Relaxed structures: NiAl(110) on Al2O3(100) (β-gallia structure)

The metal film is strained to fit the substrate, and the learned potential PET-MAD placed it. DFT then relaxed the substrate's upper half and the film's two nearest planes, with the rest of the film rigid.

The substrate's slab alone (32 Al and 48 O atoms), relaxed in r2SCAN+rVV10:
80
Lattice="0 5.6114 0 -11.6193 0 0 0 0 29.3543" pbc="T T F"
O -8.714 0.238 5.529
O -5.81 0.238 5.529
O -2.905 0.238 5.529
O 0 0.238 5.529
O -8.714 2.686 5.5
O -5.81 2.686 5.5
O -2.905 2.686 5.5
O 0 2.686 5.5
Al -10.167 1.467 5.748
Al -7.262 1.467 5.748
Al -4.357 1.467 5.748
Al -1.452 1.467 5.748
Al -8.715 4.261 6.349
Al -5.81 4.261 6.349
Al -2.905 4.261 6.349
Al 0 4.261 6.349
O -10.167 4.24 7.364
O -7.262 4.24 7.364
O -4.357 4.24 7.364
O -1.453 4.24 7.364
O -10.167 1.496 7.562
O -7.262 1.496 7.562
O -4.357 1.496 7.562
O -1.453 1.496 7.562
Al -8.715 1.459 8.522
Al -5.81 1.459 8.522
Al -2.905 1.459 8.522
Al 0 1.459 8.522
Al -10.167 4.338 9.262
Al -7.262 4.338 9.262
Al -4.357 4.338 9.262
Al -1.452 4.338 9.262
O -8.714 5.516 9.298
O -5.81 5.516 9.298
O -2.905 5.516 9.298
O 0 5.516 9.298
O -8.714 2.982 9.437
O -5.81 2.982 9.437
O -2.905 2.982 9.437
O 0 2.982 9.437
O -10.167 4.164 11.191
O -7.262 4.164 11.191
O -4.357 4.164 11.191
O -1.453 4.164 11.191
O -10.167 1.654 11.305
O -7.263 1.654 11.305
O -4.358 1.654 11.305
O -1.453 1.654 11.305
Al -8.715 2.824 11.384
Al -5.81 2.824 11.384
Al -2.905 2.824 11.384
Al -0.001 2.824 11.384
Al -10.166 0.095 12.082
Al -7.262 0.095 12.082
Al -4.357 0.095 12.082
Al -1.452 0.095 12.082
O -8.714 0.058 13.048
O -5.809 0.058 13.048
O -2.904 0.058 13.048
O 0 0.058 13.048
O -8.715 2.916 13.268
O -5.81 2.916 13.268
O -2.905 2.916 13.268
O -0.001 2.916 13.268
Al -10.167 2.897 14.28
Al -7.263 2.897 14.28
Al -4.358 2.897 14.28
Al -1.453 2.897 14.28
Al -8.715 0.081 14.865
Al -5.81 0.081 14.865
Al -2.905 0.081 14.865
Al 0 0.081 14.865
O -10.167 1.308 15.093
O -7.262 1.308 15.093
O -4.357 1.308 15.093
O -1.452 1.308 15.093
O -10.167 4.475 15.118
O -7.262 4.475 15.118
O -4.357 4.475 15.118
O -1.452 4.475 15.118

The strained film alone (24 Al and 24 Ni atoms), relaxed in r2SCAN+rVV10:
48
Lattice="0 5.6114 0 -11.6193 0 0 0 0 29.3543" pbc="T T F"
Al -9.493 2.444 17.17
Al -5.62 2.444 17.17
Al -1.746 2.444 17.17
Al -9.493 5.25 17.17
Al -5.62 5.25 17.17
Al -1.746 5.25 17.17
Ni -11.429 1.041 17.43
Ni -7.556 1.041 17.43
Ni -3.683 1.041 17.43
Ni -11.429 3.847 17.43
Ni -7.556 3.847 17.43
Ni -3.683 3.847 17.43
Ni -9.493 1.041 19.373
Ni -5.62 1.041 19.373
Ni -1.747 1.041 19.373
Al -11.43 2.444 19.353
Al -7.557 2.444 19.353
Al -3.684 2.444 19.353
Ni -9.493 3.847 19.373
Ni -5.62 3.847 19.373
Ni -1.747 3.847 19.373
Al -11.43 5.25 19.353
Al -7.557 5.25 19.353
Al -3.684 5.25 19.353
Ni -11.431 1.041 21.401
Ni -7.558 1.041 21.401
Ni -3.685 1.041 21.401
Al -9.494 2.444 21.401
Al -5.621 2.444 21.401
Al -1.748 2.444 21.401
Ni -11.431 3.847 21.401
Ni -7.558 3.847 21.401
Ni -3.685 3.847 21.401
Al -9.494 5.25 21.401
Al -5.621 5.25 21.401
Al -1.748 5.25 21.401
Ni -9.494 1.041 23.421
Ni -5.621 1.041 23.421
Ni -1.748 1.041 23.421
Al -11.431 2.444 23.421
Al -7.558 2.444 23.421
Al -3.685 2.444 23.421
Ni -9.494 3.847 23.421
Ni -5.621 3.847 23.421
Ni -1.748 3.847 23.421
Al -11.431 5.25 23.421
Al -7.558 5.25 23.421
Al -3.685 5.25 23.421
